Relaxed surfaces of Ni2GaO4 (Fd-3m)

Miller indices refer to the conventional cell with roughly a = 8.2 Å. A slab's termination, or an adsorbate's site, needn't be the most stable one. Unless it was free, the lattice is the bulk crystal's, which may come from another functional.

A (100) slab with CH3 added as an adsorbate (CGa4H3Ni8O16, net moment 13 μB), relaxed in RPBE with the first 14 atoms held:
32
Lattice="5.9147 0 0 0 5.9147 0 0 0 21.3609" pbc="T T F"
Ga 5.121 5.64 6.307
O 4.551 1.43 6.448
O 0.895 4.75 6.442
O 4.241 4.091 6.629
O 1.449 1.53 6.707
Ni 2.908 2.674 6.803
Ni 0.031 2.888 6.795
Ga 1.479 0 7.831
O 3.045 2.957 8.815
O 5.827 2.957 8.815
O 3.045 0 8.939
O 5.827 0 8.939
Ni 4.436 1.479 8.877
Ni 4.436 4.436 8.877
Ga 1.473 2.941 9.898
O 1.444 1.352 10.963
O 4.457 1.38 10.977
O 1.432 4.532 10.96
O 4.449 4.548 10.986
Ni 2.948 5.907 10.963
Ni 5.893 5.911 10.98
Ga 4.528 2.96 12.102
O 2.749 5.903 12.832
Ni 1.58 1.519 12.987
Ni 1.578 4.382 12.983
O 0.241 2.954 13.142
O 2.883 2.954 13.085
O 0.324 5.904 13.271
H 4.828 5.021 14.53
C 5.48 5.902 14.499
H 4.86 0.89 14.551
H 0.248 5.88 15.366
